Relaxed structures: La2RuIr3

The amount of In in La2RuIr3 was varied, by putting it in place of one Ir atom in cells of 36 and 12 atoms. In each cell the atoms and the lattice relaxed.

La2RuIr3 (P63/mmc), relaxed in r2SCAN+SOC:
{"group": "P6_3/mmc", "cell": {"a": 5.444, "c": 8.888}, "sites": [["Ir", "6h", 0.1668, 0.3335, 0.75], ["La", "4f", "1/3", "2/3", 0.0687], ["Ru", "2a", 0, 0, 0]]}

La2RuIr3 (P63/mmc), relaxed in HSE06:
{"group": "P6_3/mmc", "cell": {"a": 5.423, "c": 8.821}, "sites": [["Ir", "6h", 0.1666, 0.3332, 0.75], ["La", "4f", "1/3", "2/3", 0.0702], ["Ru", "2a", 0, 0, 0]]}

In substituting for Ir in La2RuIr3 (P63/mmc), 5.56% In, relaxed in r2SCAN:
{"group": "Amm2", "cell": {"a": 8.933, "b": 16.51, "c": 9.375}, "sites": [["In", "2a", 0, 0, 0.1679], ["Ir", "2b", 0.5, 0, 0.5004], ["Ir", "4d", 0, 0.0841, 0.9139], ["Ir", "4d", 0, 0.0844, 0.423], ["Ir", "4d", 0, 0.1645, 0.6667], ["Ir", "4d", 0, 0.2495, 0.4174], ["Ir", "4e", 0.5, 0.0833, 0.7475], ["Ir", "4e", 0.5, 0.0842, 0.2489], ["Ir", "4e", 0.5, 0.1661, 0.0002], ["Ir", "4e", 0.5, 0.2494, 0.7484], ["La", "4c", 0.1839, 0, 0.6694], ["La", "4c", 0.3217, 0, 0.9983], ["La", "8f", 0.1848, 0.1718, 0.1666], ["La", "8f", 0.3204, 0.167, 0.4975], ["Ru", "4c", 0.2549, 0, 0.3426], ["Ru", "8f", 0.2512, 0.1664, 0.8307]]}

In substituting for Ir in La2RuIr3 (P63/mmc), 5.56% In, relaxed in PBEsol:
{"group": "Amm2", "cell": {"a": 8.834, "b": 16.361, "c": 9.314}, "sites": [["In", "2b", 0.5, 0, 0.4995], ["Ir", "2a", 0, 0, 0.1661], ["Ir", "4d", 0, 0.0831, 0.9192], ["Ir", "4d", 0, 0.0842, 0.4179], ["Ir", "4d", 0, 0.1661, 0.6664], ["Ir", "4d", 0, 0.2496, 0.9182], ["Ir", "4e", 0.5, 0.0838, 0.7534], ["Ir", "4e", 0.5, 0.0844, 0.2439], ["Ir", "4e", 0.5, 0.1648, 0.0002], ["Ir", "4e", 0.5, 0.2495, 0.2491], ["La", "4c", 0.1784, 0, 0.6688], ["La", "4c", 0.316, 0, 0.9973], ["La", "8f", 0.1798, 0.1672, 0.1691], ["La", "8f", 0.3151, 0.1715, 0.4996], ["Ru", "4c", 0.2455, 0, 0.3238], ["Ru", "8f", 0.2489, 0.1664, 0.8358]]}

In substituting for Ir in La2RuIr3 (P63/mmc), 5.56% In, relaxed in HSE06:
{"group": "Amm2", "cell": {"a": 8.915, "b": 16.437, "c": 9.315}, "sites": [["In", "2a", 0, 0, 0.168], ["Ir", "2b", 0.5, 0, 0.5003], ["Ir", "4d", 0, 0.084, 0.914], ["Ir", "4d", 0, 0.0844, 0.4234], ["Ir", "4d", 0, 0.1643, 0.6667], ["Ir", "4d", 0, 0.2493, 0.4171], ["Ir", "4e", 0.5, 0.0832, 0.7474], ["Ir", "4e", 0.5, 0.0843, 0.2492], ["Ir", "4e", 0.5, 0.1661, 0], ["Ir", "4e", 0.5, 0.2493, 0.7481], ["La", "4c", 0.183, 0, 0.6694], ["La", "4c", 0.3227, 0, 0.9992], ["La", "8f", 0.1834, 0.172, 0.1663], ["La", "8f", 0.3218, 0.167, 0.4974], ["Ru", "4c", 0.255, 0, 0.3432], ["Ru", "8f", 0.2513, 0.1663, 0.8304]]}

In substituting for Ir in La2RuIr3 (P63/mmc), 16.7% In, relaxed in r2SCAN:
12
Lattice="5.5956 0 0 -2.7978 4.6782 0 0 0 9.029" pbc="T T T"
La 0 3.15 0.519
Ir 1.366 0.766 2.257
Ir 4.229 0.766 2.257
In 2.798 3.064 2.257
La 0 3.15 3.995
Ru 0 0.073 4.558
La 2.798 1.533 5.185
Ir 0 1.534 6.772
Ir -1.405 3.874 6.772
Ir 1.405 3.874 6.772
La 2.798 1.533 8.358
Ru 0 0.073 8.985

In substituting for Ir in La2RuIr3 (P63/mmc), 16.7% In, relaxed in PBEsol:
12
Lattice="5.5318 0 0 -2.7659 4.6531 0 0 0 8.9272" pbc="T T T"
La 0 3.132 0.516
Ir 1.362 0.759 2.232
Ir 4.17 0.759 2.232
In 2.766 3.054 2.232
La 0 3.132 3.948
Ru 0 0.074 4.506
La 2.766 1.521 5.124
Ir 0 1.531 6.695
Ir -1.386 3.854 6.695
Ir 1.386 3.854 6.695
La 2.766 1.521 8.267
Ru 0 0.074 8.884

In substituting for Ir in La2RuIr3 (P63/mmc), 16.7% In, relaxed in r2SCAN+SOC:
12
Lattice="5.58 0 0 -2.79 4.6802 0 0 0 9.0576" pbc="T T T"
La 0 3.152 0.524
Ir 1.367 0.763 2.264
Ir 4.213 0.763 2.264
In 2.79 3.067 2.264
La 0 3.152 4.005
Ru 0 0.075 4.572
La 2.79 1.535 5.197
Ir 0 1.533 6.793
Ir -1.397 3.875 6.793
Ir 1.397 3.875 6.793
La 2.79 1.535 8.389
Ru 0 0.075 9.015

In substituting for Ir in La2RuIr3 (P63/mmc), 16.7% In, relaxed in HSE06:
12
Lattice="5.5816 0 0 -2.7908 4.6342 0 0 0 9.0358" pbc="T T T"
La 0 3.113 0.522
Ir 1.361 0.747 2.259
Ir 4.22 0.747 2.259
In 2.791 3.017 2.259
La 0 3.113 3.996
Ru 0 0.093 4.556
La 2.791 1.523 5.208
Ir 0 1.517 6.777
Ir -1.405 3.843 6.777
Ir 1.405 3.843 6.777
La 2.791 1.523 8.345
Ru 0 0.093 8.998
